Relaxed point defects in Ba2PdO3 (Immm)

Each is one defect in a periodic cell, named by the atoms that it adds and removes. Nearby atoms may have rearranged, and its site needn't be the most stable one. Unless it was free, the lattice is the bulk crystal's, which may come from another functional.

La in place of one Ba atom (Ba17LaO27Pd9, charge +1), loosely relaxed in r2SCAN:
54
Lattice="5.7706 6.1523 6.6565 -5.7706 6.1523 6.6565 5.7706 -6.1523 6.6565" pbc="T T T"
Pd 0.002 -0.002 0.079
O 0.008 -0.005 2.208
O -1.746 1.933 4.589
O 1.757 1.949 4.593
Ba 3.842 -4.082 4.721
Ba 3.837 -0.005 4.713
Ba 0.001 4.115 4.714
Ba 3.839 4.077 4.727
O 1.639 -0.004 6.503
Pd -1.847 2.022 6.649
O -1.973 4.08 6.586
Pd 5.77 -2.044 6.664
Pd 1.849 2.021 6.651
Pd 5.77 2.044 6.663
O 1.973 4.081 6.667
O 5.786 0.001 6.751
Ba 3.851 -4.102 8.583
Ba 3.824 0.001 8.586
Ba 0 4.112 8.584
Ba 3.852 4.092 8.587
O 1.93 -2.04 8.696
O 5.769 -2.046 8.713
Ba 0.009 -0.002 8.673
O 1.926 2.033 8.705
O 5.77 2.045 8.715
O -1.918 6.128 8.712
O 1.913 6.146 8.714
O 3.833 0.014 11.246
O 7.714 -0.007 11.249
O 7.522 4.201 11.24
O 0.005 4.134 11.26
O 4.013 4.19 11.253
La 5.764 6.151 11.348
O 0 8.165 11.263
Ba 5.776 2.029 11.374
Ba 1.936 2.063 11.387
Ba 1.94 6.151 11.373
Ba 1.917 10.241 11.37
O 4.139 6.145 13.177
Pd 3.851 -0.007 13.304
Pd 7.691 -0.004 13.306
O -0.002 2.051 13.262
O 7.746 2.063 13.308
Pd 3.924 4.121 13.312
Pd 7.619 4.123 13.303
O -0.007 10.252 13.269
O 3.808 2.06 13.359
Ba 1.921 2.057 15.243
Ba 1.954 6.156 15.243
Ba 1.929 10.238 15.233
Ba 5.772 2.03 15.25
O 3.848 4.12 15.365
O 3.846 8.195 15.355
O 5.766 6.152 18.013
